Relaxed point defects in Ag2BeSnTe4 (I-4)

Each is one defect in a periodic cell, named by the atoms that it adds and removes. Nearby atoms may have rearranged, and its site needn't be the most stable one. Unless it was free, the lattice is the bulk crystal's, which may come from another functional.

Sn in place of one Te atom (Ag12Be6Sn7Te23, charge -2), loosely relaxed in r2SCAN+rVV10:
48
Lattice="-9.4658 3.1553 -5.9835 -3.1553 9.4658 5.9835 3.1553 9.4658 -5.9835" pbc="T T T"
Ag -6.336 12.707 -11.864
Ag -6.444 15.651 -9.17
Ag -6.307 9.465 -8.99
Be -3.175 12.44 -9.008
Te -7.979 7.755 -7.624
Te -4.583 11.078 -7.571
Te -8.075 14.026 -7.577
Ag -9.44 9.455 -5.98
Sn -6.283 12.609 -5.987
Ag -9.425 15.842 -5.953
Sn -6.41 6.158 -5.89
Ag -2.99 9.497 -5.944
Te -4.816 8.045 -4.501
Te -4.833 14.352 -4.357
Te -7.689 17.279 -4.379
Te 1.422 8.04 -4.327
Te -7.731 10.886 -4.335
Te -1.365 10.979 -4.328
Sn -7.803 4.498 -4.148
Be -6.279 9.33 -3.078
Ag -3.264 6.279 -3.029
Be -0.051 9.439 -2.98
Ag -9.438 12.635 -2.968
Ag -3.168 12.604 -2.962
Be -6.304 15.787 -3.032
Te -5.128 4.621 -1.805
Te -7.818 7.841 -1.849
Te -1.487 7.962 -1.655
Te -4.93 10.856 -1.658
Te -7.715 14.386 -1.673
Te -4.823 17.217 -1.656
Te -1.385 1.777 -1.571
Te -1.432 14.363 -1.628
Te -11.194 11.02 -1.535
Sn -3.189 3.386 -0.064
Sn -9.319 9.486 -0.091
Ag -6.34 6.372 -0.023
Sn -3.153 9.481 -0.015
Ag -6.344 12.634 -0.028
Sn -3.175 15.76 0.041
Te -4.625 7.765 1.611
Te -1.687 11.202 1.621
Te -1.708 5.012 1.741
Te -7.929 11.154 1.689
Te -4.632 14.017 1.656
Be -3.16 6.419 3.038
Be -3.128 12.632 3.006
Ag -6.212 9.498 3.086

Sn in place of one Te atom (Ag12Be6Sn7Te23, charge -1, atomic moments summing to 0.6 μB), relaxed in r2SCAN+rVV10:
48
Lattice="-9.4658 3.1553 -5.9835 -3.1553 9.4658 5.9835 3.1553 9.4658 -5.9835" pbc="T T T"
Ag -6.321 9.482 -8.997
Ag -6.42 15.724 -9.04
Be -3.161 12.505 -8.856
Te -7.981 7.753 -7.634
Te -8.047 14.013 -7.595
Te -4.577 11.06 -7.541
Ag -9.428 9.448 -5.996
Sn -6.281 12.595 -5.972
Ag -9.435 15.804 -5.978
Ag -9.479 3.302 -5.933
Sn -6.428 6.146 -5.897
Ag -3.014 9.427 -5.925
Te -4.855 8.016 -4.457
Te 1.447 8.046 -4.38
Te -4.843 14.356 -4.363
Te -7.731 17.249 -4.369
Te -7.752 10.89 -4.335
Te -1.393 10.942 -4.319
Sn -7.832 4.452 -4.141
Be -6.277 9.39 -3.077
Ag -3.239 6.301 -3.017
Be -0.022 9.422 -3.004
Ag -9.449 12.638 -2.969
Ag -3.171 12.618 -2.971
Be -6.315 15.781 -3.027
Te -7.753 7.914 -1.768
Te -1.432 1.753 -1.667
Te -4.929 4.557 -1.662
Te -1.455 7.97 -1.658
Te -4.907 10.875 -1.657
Te -7.734 14.382 -1.663
Te -4.831 17.231 -1.69
Te -11.197 10.99 -1.56
Te -1.431 14.352 -1.642
Sn -9.409 9.448 -0.071
Sn -3.108 3.256 0.017
Ag -6.29 6.333 -0.014
Sn -3.137 9.481 -0.028
Ag -6.303 12.649 -0.045
Sn -3.171 15.775 0.003
Te -4.626 7.795 1.624
Te -8.049 11.239 1.584
Te -1.69 11.205 1.623
Te -4.627 14.054 1.634
Te -1.701 4.998 1.714
Be -3.18 6.405 3.024
Ag -6.335 9.553 2.953
Be -3.134 12.658 2.98

Sn in place of one Ag atom (Ag11Be6Sn7Te24, charge +3), loosely relaxed in r2SCAN+rVV10:
48
Lattice="-9.4658 3.1553 -5.9835 -3.1553 9.4658 5.9835 3.1553 9.4658 -5.9835" pbc="T T T"
Sn -6.311 12.609 -11.96
Ag -6.276 9.444 -8.956
Be -3.18 12.545 -8.957
Ag -6.365 15.823 -8.958
Te -8.072 7.785 -7.643
Te -4.605 11.146 -7.591
Te -8.012 14.08 -7.616
Sn -6.236 6.399 -6.115
Ag -3.177 9.427 -5.95
Ag -9.467 9.488 -5.969
Sn -6.314 12.627 -5.97
Ag -9.445 15.77 -5.972
Sn -0.135 12.653 -5.877
Sn -6.23 18.863 -5.908
Te -4.845 14.346 -4.364
Te -7.754 4.663 -4.346
Te -4.894 8.018 -4.314
Te 1.428 7.976 -4.33
Te -7.782 10.907 -4.349
Te -1.512 10.86 -4.294
Te -7.765 17.19 -4.334
Ag -3.171 6.341 -2.972
Be -6.331 9.5 -3.017
Be -0.005 9.524 -2.959
Ag -3.201 12.627 -2.973
Ag -9.419 12.683 -3.016
Be -6.291 15.759 -3.024
Be -0.082 15.783 -3.047
Ag -3.175 18.879 -2.996
Te -4.885 4.603 -1.679
Te -7.74 8.018 -1.68
Te -1.417 8.005 -1.66
Te -11.123 10.918 -1.671
Te -1.397 14.285 -1.669
Te -1.488 1.717 -1.635
Te -4.893 10.916 -1.635
Te -7.693 14.302 -1.643
Te -4.898 17.223 -1.63
Sn -3.193 15.673 -0.107
Ag -6.316 6.308 -0.008
Sn -3.14 9.482 -0.04
Ag -6.262 12.623 0.038
Te -1.722 4.91 1.625
Te -4.616 7.768 1.592
Te -1.691 11.178 1.616
Te -7.99 11.205 1.657
Te -4.606 14.073 1.69
Be -3.096 12.611 2.934

Sn in place of one Ag atom (Ag11Be6Sn7Te24, charge +1), loosely relaxed in r2SCAN+rVV10:
48
Lattice="-9.4658 3.1553 -5.9835 -3.1553 9.4658 5.9835 3.1553 9.4658 -5.9835" pbc="T T T"
Ag -6.338 9.442 -8.972
Be -3.105 12.546 -8.96
Te -8.04 7.734 -7.619
Te -4.585 11.12 -7.645
Te -8.172 13.91 -7.476
Sn -6.246 6.349 -6.02
Ag -9.37 9.515 -6.002
Ag -3.136 9.451 -5.971
Sn -6.259 12.553 -5.957
Sn -0.045 12.597 -6.011
Sn -6.352 18.994 -5.953
Ag -3.114 15.705 -5.928
Ag -9.479 15.841 -5.946
Te -7.607 4.434 -4.482
Te -4.848 8.046 -4.322
Te 1.447 8.013 -4.348
Te -7.75 10.902 -4.293
Te -1.455 10.893 -4.332
Te -4.862 14.33 -4.345
Te -7.749 17.219 -4.337
Sn -9.496 6.321 -3.056
Ag -3.199 6.272 -2.998
Be -0.056 9.385 -3.032
Be -6.259 9.514 -2.991
Ag -3.128 12.647 -2.996
Ag -9.46 12.662 -2.988
Be -6.299 15.775 -3.01
Be -0.084 15.853 -2.989
Ag -3.176 18.937 -2.959
Te -4.912 4.585 -1.653
Te -1.471 7.959 -1.662
Te -11.188 10.938 -1.678
Te -7.712 14.331 -1.653
Te -1.422 14.339 -1.65
Te -1.448 1.713 -1.638
Te -4.824 10.952 -1.633
Te -4.873 17.212 -1.636
Te -7.616 8.132 -1.494
Sn -3.136 9.463 -0.01
Ag -6.285 12.633 0.007
Sn -3.157 15.761 -0.008
Ag -0.052 18.906 -0.019
Te -1.875 5.082 1.474
Te -4.654 7.805 1.641
Te -7.969 11.178 1.639
Te -1.71 11.195 1.639
Te -4.602 14.061 1.65
Be -3.173 12.606 2.973

Sn in place of one Ag atom (Ag11Be6Sn7Te24, charge +2, atomic moments summing to 0.7 μB), loosely relaxed in r2SCAN+rVV10:
48
Lattice="-9.4658 3.1553 -5.9835 -3.1553 9.4658 5.9835 3.1553 9.4658 -5.9835" pbc="T T T"
Ag -6.339 9.449 -8.965
Be -3.121 12.574 -8.926
Te -8.053 7.749 -7.628
Te -4.581 11.124 -7.639
Te -8.107 13.988 -7.516
Sn -6.24 6.387 -6.048
Ag -3.135 9.443 -5.972
Ag -9.39 9.498 -5.987
Sn -0.046 12.531 -6.05
Sn -6.218 12.567 -5.936
Ag -3.124 15.722 -5.929
Sn -6.394 18.984 -5.923
Te -7.655 4.482 -4.465
Te 1.459 8.014 -4.351
Te -4.839 8.037 -4.318
Te -7.77 10.925 -4.315
Te -1.473 10.895 -4.325
Te -4.852 14.349 -4.318
Te -7.773 17.204 -4.314
Sn -9.477 6.306 -3.058
Be -0.026 9.417 -3.059
Ag -3.146 6.304 -2.984
Be -6.289 9.493 -3.044
Ag -3.164 12.623 -2.974
Ag -9.471 12.665 -2.977
Be -6.311 15.775 -2.99
Be -0.065 15.818 -2.951
Ag -3.177 18.931 -2.985
Te -1.429 1.691 -1.678
Te -11.186 10.936 -1.666
Te -4.878 4.61 -1.646
Te -1.42 8.006 -1.642
Te -4.883 10.91 -1.632
Te -7.721 14.318 -1.64
Te -1.445 14.321 -1.643
Te -4.872 17.224 -1.646
Te -7.679 8.079 -1.542
Sn -3.141 9.47 -0.012
Ag -6.278 12.631 0.016
Ag -0.017 12.683 0.033
Sn -3.162 15.777 -0.012
Ag -0.056 18.912 -0.021
Te -1.819 4.989 1.518
Te -4.612 7.766 1.636
Te -8.004 11.204 1.635
Te -1.699 11.19 1.63
Te -4.598 14.069 1.641
Be -3.161 12.617 2.949

Sn in place of one Be atom (Ag12Be5Sn7Te24, charge +2), loosely relaxed in r2SCAN+rVV10:
48
Lattice="-9.4658 3.1553 -5.9835 -3.1553 9.4658 5.9835 3.1553 9.4658 -5.9835" pbc="T T T"
Ag -6.355 15.805 -8.973
Ag -6.367 9.501 -8.904
Te -4.562 11.131 -7.656
Te -8.029 14.05 -7.673
Te -8.042 7.762 -7.615
Sn -6.388 12.502 -6.093
Ag -9.45 3.175 -5.962
Ag -9.456 9.478 -5.963
Sn -6.408 6.369 -5.884
Ag -3.23 9.549 -5.861
Te -4.682 14.202 -4.598
Te -7.948 17.333 -4.555
Te -7.805 4.589 -4.291
Te -4.858 8.021 -4.297
Te 1.477 8.055 -4.334
Te -7.769 10.899 -4.318
Te -1.42 10.92 -4.337
Ag -9.542 12.587 -3.054
Be -6.324 3.165 -3.005
Be -0.019 9.443 -3.013
Be -6.311 9.468 -2.998
Ag -3.15 12.563 -2.954
Sn -6.308 15.748 -2.988
Ag -3.148 6.322 -2.949
Te -4.858 4.582 -1.66
Te -7.761 8.019 -1.679
Te -11.239 10.934 -1.66
Te -1.446 14.32 -1.705
Te -1.406 1.711 -1.625
Te -1.418 8.008 -1.638
Te -4.878 10.904 -1.632
Te -7.892 14.111 -1.409
Te -4.727 17.399 -1.421
Ag -6.203 6.411 -0.1
Sn -9.418 9.561 -0.104
Ag -0.078 12.528 -0.102
Sn -3.135 3.161 -0.014
Sn -3.128 9.467 -0.018
Ag -6.205 12.505 0.141
Sn -3.042 15.7 0.081
Te -1.707 4.888 1.621
Te -4.589 7.762 1.624
Te -1.715 11.205 1.633
Te -8.037 11.156 1.688
Te -4.599 14.07 1.691
Be -3.157 6.307 2.941
Ag -6.231 9.509 2.959
Be -3.156 12.611 2.992

Be in place of one Ag atom (Ag23Be13Sn12Te48, charge +1), relaxed in r2SCAN+rVV10:
96
Lattice="-9.4658 -9.4658 -5.9835 9.4658 -9.4658 -5.9835 6.3105 -6.3105 11.967" pbc="T T T"
Te 1.557 -17.637 -10.47
Ag 0.032 -15.81 -9.003
Te 1.707 -20.405 -7.601
Te 1.738 -14.096 -7.636
Te -4.66 -14.006 -7.629
Sn 6.367 -12.589 -6.051
Sn 0.012 -18.918 -5.963
Ag 3.203 -15.734 -5.957
Sn -0.001 -12.646 -6.002
Be -9.461 -9.466 -5.982
Ag 3.156 -9.486 -5.993
Sn -6.35 -12.569 -5.93
Te 7.912 -10.76 -4.495
Te -1.453 -14.355 -4.359
Te 1.444 -10.917 -4.36
Te 4.854 -20.707 -4.309
Te 1.482 -17.196 -4.338
Te 4.935 -14.27 -4.345
Te -4.856 -10.875 -4.325
Te 4.857 -8.054 -4.324
Te -1.429 -8.025 -4.344
Ag 3.177 -18.925 -2.985
Be 0.009 -15.775 -2.996
Be 6.331 -15.764 -2.987
Ag -3.146 -12.629 -2.998
Ag 3.167 -12.604 -2.998
Ag 9.442 -12.586 -3.039
Be -6.376 -9.498 -3.004
Be 0.006 -9.475 -2.997
Be 6.388 -9.426 -3.012
Ag -3.162 -6.352 -2.984
Ag 3.139 -6.318 -2.996
Te -1.406 -17.251 -1.653
Te 1.443 -14.311 -1.658
Te 4.948 -10.919 -1.677
Te -1.413 -4.622 -1.679
Te 4.882 -17.201 -1.634
Te 7.768 -14.308 -1.648
Te -1.439 -10.92 -1.644
Te -4.921 -8.036 -1.639
Te 1.445 -8.036 -1.642
Te 7.754 -7.982 -1.61
Te 5.029 -23.682 -1.497
Ag 0.055 -18.963 -0.038
Ag 6.314 -18.932 -0.013
Sn 3.147 -15.756 0.006
Sn 9.493 -15.769 -0.007
Ag 0.022 -12.606 -0.014
Ag 6.33 -12.62 0.011
Sn -3.194 -9.51 -0.003
Sn 3.213 -9.466 -0.031
Ag -0.009 -6.336 -0.009
Ag 6.259 -6.262 -0.026
Te 1.69 -17.492 1.643
Te 8.019 -17.485 1.625
Te -1.685 -14.073 1.602
Te 4.619 -14.052 1.65
Te 1.746 -11.181 1.612
Te -1.738 -7.765 1.617
Te 4.617 -7.736 1.633
Te 1.683 -4.885 1.637
Te 4.618 -20.357 1.661
Te 10.935 -14.068 1.669
Te 8.046 -11.189 1.66
Ag 0.012 -9.467 2.934
Be 3.144 -18.909 3
Be 9.452 -18.947 2.969
Ag -0.04 -15.809 3.021
Ag 6.338 -15.757 3.012
Ag 12.671 -15.754 3.03
Be -3.112 -12.685 3.006
Be 3.169 -12.616 2.99
Be 9.487 -12.631 3.014
Ag 6.309 -9.474 2.981
Be 3.153 -6.32 2.99
Te 4.598 -17.477 4.339
Te 10.901 -17.484 4.311
Te 1.725 -14.091 4.324
Te -1.727 -11.16 4.304
Te 10.985 -11.226 4.35
Te 1.717 -7.776 4.332
Te 4.591 -4.868 4.331
Te 8.04 -14.044 4.382
Te 4.584 -11.159 4.352
Sn -0.049 -12.664 5.916
Ag 3.172 -15.769 5.981
Sn 12.668 -12.67 6.044
Sn 6.318 -12.571 6.011
Ag 3.094 -9.514 5.991
Sn 6.321 -6.333 5.952
Ag 3.157 -3.185 5.989
Te 1.389 -10.986 7.62
Te 7.776 -10.837 7.647
Te 4.828 -8.033 7.582
Be 6.275 -9.4 8.985
Te 7.6 -7.871 10.466

One Ag vacancy (Ag23Be12Sn12Te48, charge -1), relaxed in r2SCAN+rVV10:
95
Lattice="-9.4658 -9.4658 -5.9835 9.4658 -9.4658 -5.9835 6.3105 -6.3105 11.967" pbc="T T T"
Ag 0.079 -18.833 -11.86
Te 1.622 -17.328 -10.141
Te 1.55 -14.155 -7.806
Te 1.72 -20.382 -7.603
Te -4.562 -14.068 -7.614
Ag -3.06 -15.867 -6.084
Ag 3.045 -15.684 -6.075
Sn 0.04 -12.651 -6.041
Sn -6.304 -12.615 -6
Sn 6.306 -12.62 -5.963
Ag -3.157 -9.463 -5.973
Te 1.438 -17.21 -4.371
Te 4.828 -14.378 -4.373
Te -1.45 -14.342 -4.385
Te 1.444 -10.914 -4.358
Te 4.858 -8.032 -4.36
Te 4.868 -20.657 -4.328
Te -4.896 -10.874 -4.342
Te 7.754 -10.877 -4.343
Te -1.451 -8.018 -4.335
Ag 3.148 -18.914 -2.998
Be -0.005 -15.769 -3.019
Be 6.281 -15.796 -2.986
Ag -3.158 -12.615 -3.029
Ag 3.179 -12.61 -3
Ag 9.457 -12.602 -2.988
Be 0.001 -9.472 -2.999
Be -6.373 -9.435 -3.018
Be 6.34 -9.405 -2.955
Ag -3.192 -6.314 -2.974
Ag 3.178 -6.304 -2.987
Te 7.91 -7.93 -1.823
Te -1.427 -17.229 -1.65
Te 1.432 -14.319 -1.653
Te 7.729 -14.331 -1.652
Te 4.875 -23.538 -1.6
Te 4.883 -17.255 -1.595
Te -1.432 -10.923 -1.644
Te 4.903 -10.896 -1.639
Te -4.914 -8.014 -1.624
Te 1.436 -8.019 -1.644
Te -1.441 -4.606 -1.633
Sn 9.417 -9.432 -0.052
Sn -3.145 -15.773 -0.005
Sn 3.138 -15.778 -0.002
Sn 9.449 -15.785 -0.002
Ag 0.007 -12.62 0.004
Ag 6.301 -12.632 0.004
Sn -3.17 -9.466 -0.01
Sn 3.163 -9.468 -0.004
Ag -0.006 -6.319 0.005
Sn 3.184 -22.04 0.053
Ag 6.21 -19.029 0.096
Te 1.716 -17.513 1.644
Te 8.005 -17.52 1.628
Te 4.588 -14.06 1.646
Te 10.908 -14.063 1.644
Te 1.706 -11.18 1.649
Te 8.019 -11.179 1.622
Te -1.717 -7.755 1.648
Te 4.63 -7.722 1.596
Te 1.706 -4.866 1.635
Te -1.704 -14.051 1.65
Te 4.676 -20.526 1.826
Be 3.205 -18.952 2.961
Be 9.426 -18.988 3.022
Ag -0.006 -15.794 3.002
Ag 6.317 -15.79 2.983
Ag 12.607 -15.775 3.032
Be -3.158 -12.626 3.025
Be 3.144 -12.624 3.008
Be 9.471 -12.606 2.992
Ag -0.02 -9.48 3.022
Ag 6.305 -9.464 2.967
Be 3.168 -6.306 2.971
Te 10.874 -17.52 4.345
Te 8.026 -14.06 4.335
Te 4.59 -11.166 4.343
Te 1.729 -7.751 4.332
Te 4.595 -4.857 4.335
Te 4.59 -17.474 4.356
Te 1.706 -14.075 4.359
Te -1.731 -11.182 4.388
Te 10.914 -11.169 4.351
Ag 9.459 -15.784 5.969
Sn -0.031 -12.669 6.037
Sn 6.314 -12.609 5.99
Ag 3.155 -9.459 5.986
Ag 9.467 -9.47 5.977
Ag 3.161 -3.161 5.994
Te 1.44 -10.9 7.611
Te 7.76 -10.886 7.641
Te 4.859 -8.017 7.63
Be 6.305 -9.446 8.999
Te 7.712 -7.981 10.372
